Relaxed surfaces of SnTi3O8 (Immm)

Miller indices refer to the conventional cell with roughly a = 6.0 Å, b = 6.5 Å, c = 6.6 Å. A slab's termination, or an adsorbate's site, needn't be the most stable one. Unless it was free, the lattice is the bulk crystal's, which may come from another functional.

A (001) slab (24 O, 3 Sn and 9 Ti atoms), relaxed in r2SCAN:
36
Lattice="6.0316 0 0 0 6.5643 0 0 0 23.8007" pbc="T T F"
O 0 0 7.41
O 3.016 0 7.438
O 1.439 2.041 8.423
O 4.593 2.041 8.423
O 1.439 4.523 8.423
O 4.593 4.523 8.423
Ti 1.495 0 8.473
Ti 4.536 0 8.473
Sn 3.016 3.282 8.64
Ti 0 3.282 8.806
O 0 0 9.884
O 3.016 0 9.951
O 0 3.282 10.618
O 3.016 3.282 10.645
Sn 0 0 11.9
Ti 3.016 0 11.9
O 1.563 1.366 11.9
O 4.469 1.366 11.9
Ti 1.55 3.282 11.9
Ti 4.482 3.282 11.9
O 1.563 5.198 11.9
O 4.469 5.198 11.9
O 0 3.282 13.183
O 3.016 3.282 13.156
O 3.016 0 13.85
O 0 0 13.917
Ti 0 3.282 14.994
Sn 3.016 3.282 15.161
Ti 1.495 0 15.328
Ti 4.536 0 15.328
O 1.439 2.041 15.377
O 4.593 2.041 15.377
O 1.439 4.523 15.377
O 4.593 4.523 15.377
O 0 0 16.39
O 3.016 0 16.362

A (001) slab with H added as an adsorbate (1 H, 24 O, 3 Sn and 9 Ti atoms, net moment 0.3 μB), relaxed in r2SCAN with the first 22 atoms held:
37
Lattice="6.0316 0 0 0 6.5643 0 0 0 23.8007" pbc="T T F"
O 0 0 6.16
O 3.016 0 6.188
Ti 1.495 0 7.223
Ti 4.536 0 7.223
O 1.439 2.041 7.173
O 4.593 2.041 7.173
O 1.439 4.523 7.173
O 4.593 4.523 7.173
Sn 3.016 3.282 7.39
Ti 0 3.282 7.556
O 0 0 8.634
O 3.016 0 8.701
O 0 3.282 9.368
O 3.016 3.282 9.395
Sn 0 0 10.65
Ti 3.016 0 10.65
O 1.563 1.366 10.65
O 4.469 1.366 10.65
Ti 1.55 3.282 10.65
Ti 4.482 3.282 10.65
O 1.563 5.198 10.65
O 4.469 5.198 10.65
O 6.029 3.287 11.933
O 3.013 3.287 11.953
O 2.99 6.544 12.703
O 0.038 6.558 12.708
Ti 6.014 3.267 13.738
Ti 1.488 0.005 13.94
Sn 2.999 3.285 13.991
Ti 4.381 0.001 14.113
O 1.386 1.987 14.124
O 4.611 1.983 14.123
O 1.37 4.554 14.173
O 4.624 4.555 14.172
O 2.985 6.552 15.181
O 6.01 0.012 15.32
H 0.025 5.843 15.94

A (001) slab (24 O, 3 Sn and 9 Ti atoms), relaxed in r2SCAN with the first 22 atoms held:
36
Lattice="6.0316 0 0 0 6.5643 0 0 0 23.8007" pbc="T T F"
O 0 0 6.16
O 3.016 0 6.188
Ti 1.495 0 7.223
Ti 4.536 0 7.223
O 1.439 2.041 7.173
O 4.593 2.041 7.173
O 1.439 4.523 7.173
O 4.593 4.523 7.173
Sn 3.016 3.282 7.39
Ti 0 3.282 7.556
O 0 0 8.634
O 3.016 0 8.701
O 0 3.282 9.368
O 3.016 3.282 9.395
Sn 0 0 10.65
Ti 3.016 0 10.65
O 1.563 1.366 10.65
O 4.469 1.366 10.65
Ti 1.55 3.282 10.65
Ti 4.482 3.282 10.65
O 1.563 5.198 10.65
O 4.469 5.198 10.65
O 3.006 3.282 11.907
O 6.023 3.282 11.933
O 3.07 6.562 12.592
O 0.005 6.562 12.671
Ti 5.986 3.281 13.746
Sn 2.969 3.28 13.915
O 1.39 2.042 14.132
O 4.545 2.036 14.127
O 1.39 4.518 14.135
O 4.544 4.524 14.13
Ti 1.335 6.562 14.113
Ti 4.383 6.562 14.066
O 2.942 0 15.122
O 5.954 6.563 15.168

A (001) slab (24 O, 3 Sn and 9 Ti atoms), relaxed in HSE06+D4 with the first 22 atoms held:
36
Lattice="6.0316 0 0 0 6.5643 0 0 0 23.8007" pbc="T T F"
O 0 0 6.16
O 3.016 0 6.188
Ti 1.495 0 7.223
Ti 4.536 0 7.223
O 1.439 2.041 7.173
O 4.593 2.041 7.173
O 1.439 4.523 7.173
O 4.593 4.523 7.173
Sn 3.016 3.282 7.39
Ti 0 3.282 7.556
O 0 0 8.634
O 3.016 0 8.701
O 0 3.282 9.368
O 3.016 3.282 9.395
Sn 0 0 10.65
Ti 3.016 0 10.65
O 1.563 1.366 10.65
O 4.469 1.366 10.65
Ti 1.55 3.282 10.65
Ti 4.482 3.282 10.65
O 1.563 5.198 10.65
O 4.469 5.198 10.65
O 0 3.282 11.915
O 3.016 3.282 11.882
O 3.016 0 12.58
O 0 0 12.652
Ti 0 3.282 13.715
Sn 3.016 3.282 13.874
Ti 1.495 0 14.042
Ti 4.537 0 14.042
O 1.439 2.047 14.082
O 4.593 2.047 14.082
O 1.439 4.518 14.082
O 4.593 4.518 14.082
O 0 0 15.089
O 3.016 0 15.061

A (001) slab with H added as an adsorbate (1 H, 24 O, 3 Sn and 9 Ti atoms, net moment 1 μB), relaxed in HSE06+D4 with the first 22 atoms held:
37
Lattice="6.0316 0 0 0 6.5643 0 0 0 23.8007" pbc="T T F"
O 0 0 6.16
O 3.016 0 6.188
Ti 1.495 0 7.223
Ti 4.536 0 7.223
O 1.439 2.041 7.173
O 4.593 2.041 7.173
O 1.439 4.523 7.173
O 4.593 4.523 7.173
Sn 3.016 3.282 7.39
Ti 0 3.282 7.556
O 0 0 8.634
O 3.016 0 8.701
O 0 3.282 9.368
O 3.016 3.282 9.395
Sn 0 0 10.65
Ti 3.016 0 10.65
O 1.563 1.366 10.65
O 4.469 1.366 10.65
Ti 1.55 3.282 10.65
Ti 4.482 3.282 10.65
O 1.563 5.198 10.65
O 4.469 5.198 10.65
O 3.012 3.288 11.931
O 6.03 3.286 11.925
O 2.99 6.542 12.676
O 0.039 6.559 12.702
Ti 6.015 3.266 13.713
Ti 1.5 0.002 13.911
Sn 2.999 3.281 13.931
O 1.402 1.987 14.085
O 4.594 1.985 14.086
O 1.389 4.55 14.135
O 4.606 4.551 14.135
Ti 4.384 6.563 14.07
O 2.995 6.55 15.132
O 6.012 0.012 15.264
H 0.015 5.886 15.928
